Relaxed structures from a DFT study of SiCl4 adsorbed on β-Si3N4(0001) with 6.0 Cl and 6.0 NH per nm²

They can include metastable forms and reference structures, such as a clean host or a free molecule. Learned potentials proposed many of the starting structures, and made any amorphous part.

A slab (Cl13H27N60Si46), relaxed in r2SCAN+rVV10 with the first 60 atoms held:
146
Lattice="13.1581 0 0 -6.5791 11.3953 0 0 0 30" pbc="T T F"
H 10.907 0.976 5
H 6.859 1.361 5
H 1.971 1.461 5
H 4.328 4.775 5
H 0.28 5.159 5
H 8.55 5.26 5
H -2.251 8.573 5
H 6.859 8.957 5
H 1.971 9.058 5
H 4.546 1.866 5.36
H -0.657 2.727 5.36
H 9.268 3.005 5.359
H -2.033 5.664 5.36
H 5.922 6.525 5.36
H 2.689 6.803 5.359
H 4.546 9.463 5.36
H -0.657 10.323 5.36
H -3.89 10.602 5.359
N 8.772 0 6.197
Si 10.487 0.212 6.197
Si 7.731 1.379 6.197
Si 1.52 2.207 6.197
N -0.203 2.392 6.197
N 4.609 2.426 6.197
N 8.752 2.779 6.197
N 2.193 3.798 6.197
Si 3.908 4.011 6.197
Si 1.152 5.177 6.197
Si 8.099 6.006 6.197
N -1.97 6.225 6.197
N 6.376 6.191 6.197
N 2.173 6.577 6.197
N -4.386 7.597 6.197
Si -2.672 7.809 6.197
Si 7.731 8.975 6.197
Si 1.52 9.804 6.197
N -0.203 9.989 6.197
N 4.609 10.023 6.197
N -4.406 10.375 6.197
N 4.386 0 7.649
N 10.985 1.02 7.649
N 1.97 1.372 7.649
N 6.782 1.406 7.649
Si 5.059 1.591 7.649
Si -1.152 2.42 7.649
Si 9.251 3.586 7.649
N -2.193 3.799 7.649
N 4.406 4.818 7.649
N 0.203 5.205 7.649
N 8.549 5.171 7.649
Si -1.52 5.389 7.649
Si 5.427 6.218 7.649
Si 2.672 7.384 7.649
N 4.386 7.597 7.649
N -2.173 8.617 7.649
N 1.97 8.969 7.649
N 6.782 9.003 7.649
Si 5.059 9.188 7.649
Si -1.152 10.017 7.649
Si -3.908 11.183 7.649
N 8.772 0 9.105
Si 10.488 0.206 9.098
Si 7.736 1.384 9.098
Si 1.512 2.209 9.099
N -0.215 2.389 9.098
N 4.618 2.418 9.098
N 8.755 2.79 9.098
N 2.193 3.798 9.104
Si 3.909 4.003 9.098
Si 1.157 5.182 9.098
Si 8.092 6.008 9.098
N -1.962 6.217 9.098
N 6.365 6.187 9.097
N 2.176 6.588 9.097
N -4.386 7.597 9.105
Si -2.669 7.802 9.098
Si 7.736 8.981 9.098
Si 1.512 9.806 9.098
N -0.215 9.986 9.098
N 4.618 10.016 9.097
N -4.404 10.387 9.098
N 4.386 0 10.648
N 10.969 1.025 10.55
N 1.983 1.384 10.552
N 6.786 1.389 10.552
Si 5.07 1.587 10.558
Si -1.161 2.413 10.558
Si 9.249 3.597 10.558
N -2.193 3.799 10.647
N 4.39 4.823 10.55
N 0.207 5.188 10.55
N 8.561 5.182 10.55
Si -1.509 5.386 10.558
Si 5.418 6.212 10.556
Si 2.67 7.396 10.556
N 4.386 7.597 10.643
N -2.19 8.622 10.552
N 1.982 8.98 10.55
N 6.786 8.987 10.55
Si 5.07 9.183 10.556
Si -1.16 10.01 10.558
Si -3.91 11.194 10.558
N -0.142 2.394 11.924
N 4.579 2.48 11.924
N 8.723 2.724 11.923
N 6.436 6.193 11.92
N -2.003 6.277 11.923
N 2.147 6.523 11.92
N -0.142 9.988 11.923
N 4.576 10.074 11.92
N -4.437 10.323 11.923
Si 10.465 0.218 11.991
Si 7.737 1.356 11.993
Si 1.536 2.224 11.993
Si 3.887 4.019 11.993
Si 1.158 5.156 11.991
Si 8.114 6.022 11.992
Si -2.694 7.815 11.993
Si 7.735 8.954 11.993
Si 1.537 9.818 11.993
N 8.771 -0.001 12.059
N 2.194 3.799 12.059
N -4.387 7.598 12.06
H 4.581 1.953 12.788
H -0.599 2.656 12.788
H 9.179 2.989 12.788
H -2.001 5.75 12.788
H 5.979 6.454 12.785
H 2.6 6.789 12.785
H 4.58 9.548 12.785
H -0.599 10.249 12.788
H -3.982 10.588 12.788
Cl 10.972 1.091 13.792
Cl 2.042 1.351 13.801
Cl 6.729 1.354 13.801
Cl 4.389 4.896 13.797
Cl 8.617 5.146 13.793
Cl 0.149 5.161 13.792
Cl -2.191 8.69 13.801
Cl 2.046 8.944 13.797
Cl 6.723 8.949 13.797
Cl -0.544 2.8 16.516
Cl -2.117 5.705 16.537
Cl 9.313 2.891 16.558
Si -2.16 3.798 17.213
Cl -2.132 3.797 19.233

A slab (Cl13H27N60Si46), relaxed in r2SCAN+rVV10 with the first 60 atoms held:
146
Lattice="13.1581 0 0 -6.5791 11.3953 0 0 0 30" pbc="T T F"
H 10.907 0.976 5
H 6.859 1.361 5
H 1.971 1.461 5
H 4.328 4.775 5
H 0.28 5.159 5
H 8.55 5.26 5
H -2.251 8.573 5
H 6.859 8.957 5
H 1.971 9.058 5
H 4.546 1.866 5.36
H -0.657 2.727 5.36
H 9.268 3.005 5.359
H -2.033 5.664 5.36
H 5.922 6.525 5.36
H 2.689 6.803 5.359
H 4.546 9.463 5.36
H -0.657 10.323 5.36
H -3.89 10.602 5.359
N 8.772 0 6.197
Si 10.487 0.212 6.197
Si 7.731 1.379 6.197
Si 1.52 2.207 6.197
N -0.203 2.392 6.197
N 4.609 2.426 6.197
N 8.752 2.779 6.197
N 2.193 3.798 6.197
Si 3.908 4.011 6.197
Si 1.152 5.177 6.197
Si 8.099 6.006 6.197
N -1.97 6.225 6.197
N 6.376 6.191 6.197
N 2.173 6.577 6.197
N -4.386 7.597 6.197
Si -2.672 7.809 6.197
Si 7.731 8.975 6.197
Si 1.52 9.804 6.197
N -0.203 9.989 6.197
N 4.609 10.023 6.197
N -4.406 10.375 6.197
N 4.386 0 7.649
N 10.985 1.02 7.649
N 1.97 1.372 7.649
N 6.782 1.406 7.649
Si 5.059 1.591 7.649
Si -1.152 2.42 7.649
Si 9.251 3.586 7.649
N -2.193 3.799 7.649
N 4.406 4.818 7.649
N 0.203 5.205 7.649
N 8.549 5.171 7.649
Si -1.52 5.389 7.649
Si 5.427 6.218 7.649
Si 2.672 7.384 7.649
N 4.386 7.597 7.649
N -2.173 8.617 7.649
N 1.97 8.969 7.649
N 6.782 9.003 7.649
Si 5.059 9.188 7.649
Si -1.152 10.017 7.649
Si -3.908 11.183 7.649
N 8.772 0 9.105
Si 10.488 0.206 9.099
Si 7.736 1.384 9.098
Si 1.513 2.209 9.099
N -0.214 2.388 9.098
N 4.617 2.418 9.098
N 8.755 2.789 9.097
N 2.193 3.798 9.105
Si 3.909 4.004 9.099
Si 1.157 5.182 9.098
Si 8.091 6.008 9.098
N -1.962 6.217 9.098
N 6.364 6.187 9.098
N 2.176 6.588 9.098
N -4.386 7.597 9.104
Si -2.67 7.802 9.098
Si 7.736 8.981 9.098
Si 1.512 9.806 9.098
N -0.214 9.986 9.098
N 4.617 10.016 9.098
N -4.404 10.387 9.098
N 6.785 1.39 10.55
N -2.19 8.623 10.55
N 1.983 8.981 10.55
N 4.386 0 10.648
N 10.968 1.026 10.551
N 1.983 1.384 10.551
Si 5.069 1.587 10.557
Si -1.16 2.412 10.558
Si 9.25 3.597 10.557
N -2.192 3.798 10.647
N 4.388 4.824 10.551
N 0.207 5.187 10.551
N 8.562 5.182 10.55
Si -1.51 5.386 10.557
Si 5.419 6.211 10.558
Si 2.67 7.395 10.557
N 4.386 7.597 10.648
N 6.785 8.986 10.551
Si 5.069 9.185 10.558
Si -1.16 10.01 10.558
Si -3.91 11.193 10.558
N -0.142 2.39 11.924
N 4.577 2.48 11.922
N 8.723 2.725 11.921
N 6.437 6.188 11.923
N -2.001 6.278 11.921
N 2.142 6.524 11.922
N -0.142 9.988 11.923
N 4.579 10.078 11.923
N -4.438 10.322 11.923
Si 10.464 0.22 11.993
Si 7.735 1.357 11.991
Si 1.538 2.222 11.994
Si 3.885 4.019 11.993
Si 1.156 5.155 11.993
Si 8.116 6.02 11.992
Si -2.695 7.817 11.991
Si 7.734 8.952 11.993
Si 1.537 9.819 11.992
N 8.771 0.001 12.059
N 2.192 3.799 12.062
N 8.771 7.596 12.058
H 4.579 1.953 12.786
H -0.599 2.654 12.787
H 9.177 2.991 12.785
H -2.002 5.751 12.785
H 5.98 6.451 12.786
H 2.599 6.788 12.785
H 4.578 9.549 12.786
H -0.599 10.255 12.786
H -3.977 10.582 12.785
Cl 10.961 1.098 13.801
Cl 2.053 1.348 13.798
Cl 6.722 1.355 13.791
Cl 4.386 4.897 13.798
Cl 8.628 5.147 13.797
Cl 0.144 5.155 13.799
Cl -2.196 8.698 13.792
Cl 2.051 8.945 13.793
Cl 6.723 8.945 13.797
Cl -1.724 11.117 16.453
Cl -0.08 8.269 16.791
Cl 1.553 11.141 16.879
Si -0.166 10.203 17.373
Cl -0.438 10.294 19.375

A slab (Cl13H27N60Si46), relaxed in r2SCAN+rVV10 with the first 60 atoms held:
146
Lattice="13.1581 0 0 -6.5791 11.3953 0 0 0 30" pbc="T T F"
H 10.907 0.976 5
H 6.859 1.361 5
H 1.971 1.461 5
H 4.328 4.775 5
H 0.28 5.159 5
H 8.55 5.26 5
H -2.251 8.573 5
H 6.859 8.957 5
H 1.971 9.058 5
H 4.546 1.866 5.36
H -0.657 2.727 5.36
H 9.268 3.005 5.359
H -2.033 5.664 5.36
H 5.922 6.525 5.36
H 2.689 6.803 5.359
H 4.546 9.463 5.36
H -0.657 10.323 5.36
H -3.89 10.602 5.359
N 8.772 0 6.197
Si 10.487 0.212 6.197
Si 7.731 1.379 6.197
Si 1.52 2.207 6.197
N -0.203 2.392 6.197
N 4.609 2.426 6.197
N 8.752 2.779 6.197
N 2.193 3.798 6.197
Si 3.908 4.011 6.197
Si 1.152 5.177 6.197
Si 8.099 6.006 6.197
N -1.97 6.225 6.197
N 6.376 6.191 6.197
N 2.173 6.577 6.197
N -4.386 7.597 6.197
Si -2.672 7.809 6.197
Si 7.731 8.975 6.197
Si 1.52 9.804 6.197
N -0.203 9.989 6.197
N 4.609 10.023 6.197
N -4.406 10.375 6.197
N 4.386 0 7.649
N 10.985 1.02 7.649
N 1.97 1.372 7.649
N 6.782 1.406 7.649
Si 5.059 1.591 7.649
Si -1.152 2.42 7.649
Si 9.251 3.586 7.649
N -2.193 3.799 7.649
N 4.406 4.818 7.649
N 0.203 5.205 7.649
N 8.549 5.171 7.649
Si -1.52 5.389 7.649
Si 5.427 6.218 7.649
Si 2.672 7.384 7.649
N 4.386 7.597 7.649
N -2.173 8.617 7.649
N 1.97 8.969 7.649
N 6.782 9.003 7.649
Si 5.059 9.188 7.649
Si -1.152 10.017 7.649
Si -3.908 11.183 7.649
N 8.772 0 9.105
Si 10.489 0.206 9.099
Si 7.736 1.383 9.098
Si 1.513 2.209 9.098
N -0.215 2.388 9.098
N 4.617 2.419 9.098
N 8.755 2.789 9.097
N 2.193 3.798 9.104
Si 3.909 4.004 9.098
Si 1.156 5.182 9.098
Si 8.092 6.008 9.098
N -1.962 6.217 9.098
N 6.365 6.187 9.098
N 2.176 6.588 9.098
N -4.386 7.597 9.104
Si -2.67 7.803 9.098
Si 7.735 8.981 9.098
Si 1.513 9.806 9.098
N -0.214 9.986 9.098
N 4.618 10.016 9.098
N -4.404 10.387 9.098
N 6.785 1.388 10.549
N 4.388 4.826 10.549
N 8.564 5.182 10.548
N 4.385 0 10.649
N 10.968 1.026 10.551
N 1.983 1.384 10.551
Si 5.069 1.588 10.558
Si -1.16 2.413 10.558
Si 9.249 3.596 10.557
N -2.193 3.798 10.649
N 0.206 5.187 10.55
Si -1.51 5.386 10.557
Si 5.42 6.212 10.558
Si 2.67 7.395 10.558
N 4.386 7.597 10.649
N -2.19 8.623 10.55
N 1.984 8.98 10.55
N 6.786 8.986 10.551
Si 5.069 9.185 10.558
Si -1.16 10.01 10.557
Si -3.91 11.193 10.558
N -0.141 2.389 11.924
N 4.579 2.483 11.922
N 8.719 2.724 11.921
N 6.44 6.188 11.921
N -1.999 6.28 11.922
N 2.14 6.524 11.922
N -0.141 9.987 11.922
N 4.581 10.079 11.924
N -4.44 10.323 11.924
Si 10.464 0.221 11.993
Si 7.734 1.354 11.991
Si 1.538 2.223 11.993
Si 3.885 4.021 11.991
Si 1.155 5.155 11.993
Si 8.12 6.021 11.99
Si -2.692 7.818 11.993
Si 7.735 8.952 11.993
Si 1.538 9.818 11.993
N 8.772 -0.001 12.059
N 2.192 3.799 12.059
N -4.385 7.598 12.058
H 4.581 1.957 12.787
H -0.598 2.656 12.787
H 9.172 2.99 12.786
H -2.001 5.752 12.785
H 5.984 6.449 12.787
H 2.598 6.787 12.786
H 4.577 9.55 12.787
H -0.598 10.253 12.786
H -3.98 10.585 12.787
Cl 10.96 1.103 13.799
Cl 6.718 1.346 13.792
Cl 2.054 1.353 13.799
Cl 4.384 4.907 13.79
Cl 0.143 5.147 13.797
Cl 8.639 5.145 13.788
Cl -2.194 8.698 13.797
Cl 2.05 8.946 13.797
Cl 6.723 8.94 13.799
Cl 6.43 5.744 16.716
Cl 5.039 2.743 16.771
Cl 8.333 3.038 16.753
Si 6.603 3.853 17.414
Cl 6.613 3.889 19.435

A slab (Cl13H27N60Si46), relaxed in r2SCAN+rVV10 with the first 60 atoms held:
146
Lattice="13.1581 0 0 -6.5791 11.3953 0 0 0 30" pbc="T T F"
H 10.907 0.976 5
H 6.859 1.361 5
H 1.971 1.461 5
H 4.328 4.775 5
H 0.28 5.159 5
H 8.55 5.26 5
H -2.251 8.573 5
H 6.859 8.957 5
H 1.971 9.058 5
H 4.546 1.866 5.36
H -0.657 2.727 5.36
H 9.268 3.005 5.359
H -2.033 5.664 5.36
H 5.922 6.525 5.36
H 2.689 6.803 5.359
H 4.546 9.463 5.36
H -0.657 10.323 5.36
H -3.89 10.602 5.359
N 8.772 0 6.197
Si 10.487 0.212 6.197
Si 7.731 1.379 6.197
Si 1.52 2.207 6.197
N -0.203 2.392 6.197
N 4.609 2.426 6.197
N 8.752 2.779 6.197
N 2.193 3.798 6.197
Si 3.908 4.011 6.197
Si 1.152 5.177 6.197
Si 8.099 6.006 6.197
N -1.97 6.225 6.197
N 6.376 6.191 6.197
N 2.173 6.577 6.197
N -4.386 7.597 6.197
Si -2.672 7.809 6.197
Si 7.731 8.975 6.197
Si 1.52 9.804 6.197
N -0.203 9.989 6.197
N 4.609 10.023 6.197
N -4.406 10.375 6.197
N 4.386 0 7.649
N 10.985 1.02 7.649
N 1.97 1.372 7.649
N 6.782 1.406 7.649
Si 5.059 1.591 7.649
Si -1.152 2.42 7.649
Si 9.251 3.586 7.649
N -2.193 3.799 7.649
N 4.406 4.818 7.649
N 0.203 5.205 7.649
N 8.549 5.171 7.649
Si -1.52 5.389 7.649
Si 5.427 6.218 7.649
Si 2.672 7.384 7.649
N 4.386 7.597 7.649
N -2.173 8.617 7.649
N 1.97 8.969 7.649
N 6.782 9.003 7.649
Si 5.059 9.188 7.649
Si -1.152 10.017 7.649
Si -3.908 11.183 7.649
N 8.772 0 9.105
Si 10.488 0.205 9.098
Si 7.736 1.384 9.098
Si 1.512 2.209 9.097
N -0.215 2.389 9.097
N 4.618 2.419 9.098
N 8.754 2.79 9.098
N 2.193 3.799 9.104
Si 3.909 4.004 9.099
Si 1.157 5.182 9.098
Si 8.092 6.008 9.098
N -1.962 6.217 9.098
N 6.364 6.187 9.098
N 2.176 6.588 9.098
N -4.386 7.597 9.105
Si -2.669 7.803 9.098
Si 7.736 8.981 9.098
Si 1.513 9.806 9.098
N -0.214 9.985 9.098
N 4.618 10.015 9.098
N -4.404 10.386 9.098
N 1.983 1.383 10.548
N 4.387 0 10.647
N 10.968 1.026 10.55
N 6.786 1.389 10.551
Si 5.07 1.588 10.558
Si -1.161 2.414 10.556
Si 9.248 3.597 10.557
N -2.194 3.799 10.646
N 4.39 4.824 10.551
N 0.206 5.188 10.551
N 8.561 5.182 10.551
Si -1.51 5.386 10.557
Si 5.419 6.211 10.558
Si 2.67 7.395 10.558
N 4.386 7.597 10.648
N -2.189 8.622 10.551
N 1.983 8.981 10.551
N 6.786 8.986 10.552
Si 5.07 9.184 10.558
Si -1.16 10.01 10.558
Si -3.909 11.193 10.557
N -0.142 2.395 11.919
N 4.578 2.48 11.924
N 8.721 2.725 11.922
N 6.437 6.191 11.923
N -2.001 6.278 11.922
N 2.141 6.524 11.923
N -0.141 9.989 11.923
N 4.58 10.077 11.923
N -4.434 10.32 11.921
Si 10.466 0.22 11.993
Si 7.736 1.355 11.993
Si 1.536 2.224 11.987
Si 3.886 4.018 11.993
Si 1.155 5.154 11.993
Si 8.116 6.021 11.993
Si -2.693 7.816 11.993
Si 7.736 8.953 11.993
Si 1.538 9.819 11.993
N 8.774 0 12.06
N 2.193 3.799 12.059
N -4.386 7.596 12.061
H 4.576 1.952 12.788
H -0.598 2.655 12.784
H 9.18 2.988 12.786
H -1.999 5.75 12.786
H 5.98 6.455 12.787
H 2.597 6.788 12.787
H 4.581 9.55 12.787
H -0.597 10.256 12.786
H -3.977 10.584 12.785
Cl 10.97 1.099 13.797
Cl 2.039 1.341 13.784
Cl 6.723 1.348 13.796
Cl 4.386 4.898 13.798
Cl 0.145 5.146 13.799
Cl 8.626 5.147 13.798
Cl -2.189 8.695 13.796
Cl 2.049 8.946 13.797
Cl 6.729 8.953 13.801
Cl 4.47 2.15 16.533
Cl -3.668 10.632 16.564
Cl 1.28 1.994 17.38
Si 3.061 1.041 17.471
Cl 3.589 0.778 19.404
